Relaxed structures: amorphous Hf47Al31Si22 oxide

A learned potential made each cell by melting and quenching, and DFT then relaxed it at 0 K.

A cell of the glass, with its volume free (Al10Hf16O63Si8), relaxed in r2SCAN+rVV10:
97
Lattice="10.4176 0 0 0 10.4176 0 0 0 10.4176" pbc="T T T"
O 3.457 0.956 0.106
O 4.52 4.275 0.246
Hf 5.782 8.12 0.226
Hf 2.886 5.784 0.308
O 6.522 6 0.346
Hf 7.625 2.104 0.658
Hf 0.29 3.461 0.694
O 9.929 9.618 0.747
O 0.973 1.465 0.972
O 2.041 4.158 1.042
O 4.117 7.259 1.023
O 5.598 2.023 1.124
Si 5.757 4.801 1.189
O 7.72 8.084 1.332
O 1.546 6.819 1.415
O 7.065 3.898 1.55
Al 2.543 0.903 1.589
O 5.27 9.471 1.601
O 9.202 2.679 1.856
O 9.94 5.09 1.85
O 7.556 0.665 2.085
O 2.469 9.686 2.057
O 5.025 5.148 2.536
Si 0.414 6.346 2.451
Hf 5.514 0.692 2.656
O 3.591 1.808 2.769
Hf 3.717 8.409 2.82
O 9.775 7.513 2.857
Si 8.128 7.634 2.862
Hf 8.494 4.085 3.165
O 7.623 6.091 3.215
Al 8.407 0.298 3.632
O 1.278 2.677 3.597
O 5.775 7.684 3.61
O 1.125 5.858 3.83
O 7.904 8.919 3.891
Si 2.844 2.621 3.992
O 3.634 6.611 3.973
O 4.5 9.89 4.023
O 10.113 10.345 4.03
Hf 5.644 5.792 4.25
O 6.702 0.661 4.441
O 8.775 2.012 4.415
O 6.79 3.919 4.353
O 1.904 8.298 4.397
O 3.556 3.961 4.528
O 9.646 4.465 4.716
Si 2.192 6.693 4.681
Al 0.481 9.127 5.038
Hf 0.358 1.664 5.101
Hf 6.077 9.017 5.148
O 2.721 1.576 5.293
Hf 7.064 2.354 5.662
O 8.184 6.387 5.847
O 5.076 2.497 6.092
Si 9.056 5.048 6.074
Al 3.973 3.912 6.243
O 2.288 6.329 6.244
O 4.848 7.784 6.18
O 0.843 0.024 6.256
Al 4.019 1.118 6.419
O 5.197 5.232 6.377
O 10.382 8.145 6.414
O 5.287 10.342 6.58
O 8.119 3.824 6.745
O 0.133 2.631 6.774
O 7.441 8.883 6.769
O 7.882 1.287 7.242
O 10.132 5.422 7.256
O 2.744 3.928 7.411
Hf 3.489 7.32 7.506
Hf 8.774 7.507 7.511
Al 0.721 9.441 7.726
Al 1.311 4.78 7.938
O 2.484 8.971 7.941
Si 5.749 5.314 7.956
O 3.743 1.271 8.141
Hf 6.575 10.193 8.129
Hf 9.192 2.712 8.152
O 7.233 5.942 8.192
O 5.63 3.79 8.442
O 9.681 9.027 8.629
O 4.776 6.382 8.764
O 2.105 6.096 8.927
O 0.472 3.689 9.139
Al 3.159 10.282 9.097
O 1.246 0.137 9.191
O 4.789 9.283 9.189
O 6.489 1.383 9.401
O 7.319 8.818 9.433
Hf 4.72 2.391 9.68
O 9.119 6.812 9.655
O 9.352 1.406 9.824
O 8.384 3.82 9.777
Al 7.959 5.532 9.779
Al 8.915 8.482 10.292
Si 0.157 0.419 10.381

A cell of the glass, with its volume free (Al10Hf16O63Si8), relaxed in r2SCAN+rVV10:
97
Lattice="10.5758 0 0 0 10.5758 0 0 0 10.5758" pbc="T T T"
O 3.568 0.258 0.019
O 9.716 5.255 0.348
Hf 8.828 7.13 0.298
Si 7.445 10.047 0.262
O 7.752 1.015 0.416
O 6.902 7.09 0.387
Hf 4.394 3.82 0.494
Si 2.584 7.61 0.507
O 8.918 9.268 0.522
O 1.758 6.318 0.819
O 1.718 8.985 0.859
O 6.127 9.481 1.068
O 4.04 7.878 1.203
Si 10.12 2.906 1.367
Hf 2.261 0.771 1.487
O 5.635 2.608 1.464
Al 7.298 2.065 1.716
Al 0.492 5.671 1.779
O 8.632 3.16 1.896
O 0.064 1.482 2.002
O 0.678 3.915 1.962
O 3.843 5.018 1.983
O 9.865 6.998 2.07
O 2.949 2.513 2.222
O 3.996 0.252 2.568
Hf 4.638 8.974 2.79
O 5.519 6.915 3.064
O 6.873 1.218 3.22
Si 4.725 5.518 3.245
O 1.339 10.54 3.348
Hf 4.847 1.925 3.374
O 1.034 5.739 3.575
O 5.715 4.299 3.665
Al 0.027 1.171 3.776
Hf 2.128 3.846 3.805
O 8.022 5.933 3.916
O 6.213 9.079 3.879
Hf 9.737 6.988 4.117
Al 6.944 7.438 4.131
O 3.169 8.822 4.209
O 3.552 5.646 4.363
O 8.446 8.45 4.388
O 0.623 2.648 4.572
Si 1.727 9.504 4.57
O 9.27 0.52 4.695
O 3.634 2.765 4.721
O 0.858 8.108 4.678
Hf 7.105 10.561 4.878
O 5.151 0.748 5.107
Hf 7.007 4.693 5.245
Hf 2.083 6.526 5.443
O 6.401 2.764 5.633
O 6.267 6.641 5.586
O 8.7 3.703 5.806
O 1.781 4.583 5.787
O 10.133 5.94 5.868
O 1.197 10.329 5.872
Al 4.818 2.163 6.265
Hf 0.039 3.742 6.417
O 6.178 9.216 6.487
O 3.671 7.5 6.644
Hf 9.844 10.463 6.639
O 7.823 0.444 6.818
Al 5.454 7.642 6.762
O 9.448 8.586 6.96
O 3.955 3.369 7.245
O 6.707 4.603 7.254
Hf 7.58 2.635 7.376
O 1.371 6.997 7.39
O 9.648 2.152 7.496
Hf 9.956 6.854 7.706
O 5.866 1.506 7.811
Al 6.301 10.335 7.841
O 1.345 2.713 7.909
O 3.231 1.081 8.027
Al 2.696 7.892 8.06
Si 2.946 2.692 8.253
O 10.292 4.746 8.255
O 5.878 7.044 8.389
O 10.122 0.111 8.637
O 4.645 9.538 8.619
O 2.051 9.43 8.734
Al 6.679 5.429 8.792
Al 0.19 1.791 8.975
O 8.391 6.123 9.012
Si 3.343 10.443 9.058
O 7.932 3.673 9.205
O 7.031 9.569 9.318
Si 9.34 4.413 9.555
O 3.33 7.381 9.612
O 10.39 7.711 9.566
O 3.069 3.109 9.807
O 5.536 4.879 9.999
Hf 5.427 8.091 10.1
Hf 0.236 9.586 10.119
O 10.136 2.959 10.24
O 1.098 0.902 10.335

A cell of the glass, with its volume free (Al12Hf17O66Si7), relaxed in r2SCAN+rVV10:
102
Lattice="10.69 0 0 0 10.69 0 0 0 10.69" pbc="T T T"
Hf 3.753 0.333 0.138
O 10.418 8.18 0.087
O 2.164 3.751 0.238
O 7.424 5.058 0.398
O 9.88 10.655 0.373
O 10.002 4.004 0.464
Al 6.619 1.946 0.633
O 4.897 2.136 0.718
Si 0.59 0.666 0.796
O 8.071 8.874 0.788
O 2.406 6.972 1.041
Al 3.84 3.536 1.089
Si 0.781 3.636 1.142
Si 8.607 4.384 1.271
Al 6.535 9.571 1.347
O 0.511 2.08 1.58
O 7.882 2.881 1.627
Hf 5.31 6.581 1.749
O 6.951 0.586 1.77
Hf 9.898 8.943 1.942
O 0.983 10.195 1.971
O 3.679 0.399 2.15
O 4.59 4.758 2.085
O 1.047 4.611 2.37
O 8.989 5.356 2.453
O 0.21 7.333 2.508
O 5.508 8.645 2.469
Al 2.026 7.229 2.738
O 3.211 2.945 2.801
Al 7.912 1.552 2.873
O 3.773 6.75 3.115
O 6.614 6.408 3.158
Al 10.553 5.573 3.279
Si 3.458 1.432 3.376
O 8.434 9.039 3.396
O 2.549 8.804 3.515
O 9.354 0.86 3.566
Si 1.549 10.075 3.567
Hf 3.461 4.838 4.037
O 2.075 0.826 4.055
O 1.586 6.144 4.216
O 0.182 9.508 4.192
O 7.412 2.283 4.372
O 10.009 4.108 4.435
Hf 7.834 7.328 4.383
Hf 4.571 8.283 4.371
O 4.639 1.526 4.481
O 9.763 6.562 4.674
Al 9.29 9.985 4.757
O 5.229 4.196 5.003
Hf 9.601 2.288 5.097
Al 5.867 2.557 5.151
O 2.362 3.899 5.398
O 6.355 8.223 5.421
O 4.136 9.862 5.378
O 4.178 6.532 5.492
Al 0.649 6.741 5.606
Al 9.158 5.054 5.747
O 7.561 5.836 5.879
O 8.809 8.677 5.909
O 9.21 0.501 6.12
O 0.495 2.205 6.329
O 8.637 3.437 6.491
Hf 5.549 5.587 6.525
O 1.625 7.793 6.505
Si 1.897 2.99 6.637
O 1.279 10.457 6.559
O 10.524 5.644 6.754
Hf 4.344 0.375 6.911
O 5.823 2.019 6.864
O 3.056 1.95 7.036
Si 1.812 9.15 7.314
Hf 7.453 8.71 7.353
O 4.145 4.51 7.637
Hf 10.408 0.337 7.742
O 3.351 9.41 7.806
O 5.859 9.807 7.815
O 6.02 7.131 7.919
O 1.493 3.943 7.983
O 6.619 4.469 8.198
Hf 8.36 3.1 8.429
Al 0.073 5.058 8.36
O 8.786 9.997 8.483
Hf 5.137 2.915 8.648
O 0.816 9.2 8.633
O 9.913 1.978 8.734
O 9.087 4.877 8.87
O 4.333 1.121 9.019
O 3.339 6.969 9.022
O 8.314 7.657 8.961
Hf 2.888 5.048 9.164
Hf 4.75 8.509 9.183
O 1.021 5.981 9.441
Hf 7.196 6.068 9.385
O 6.93 2.278 9.639
Al 9.071 9.04 9.967
O 4.44 4.219 10.134
Hf 1.625 7.8 10.158
O 1.792 0.762 10.437
O 3.19 9.136 10.385
O 5.752 7.11 10.498
O 5.553 9.896 10.601
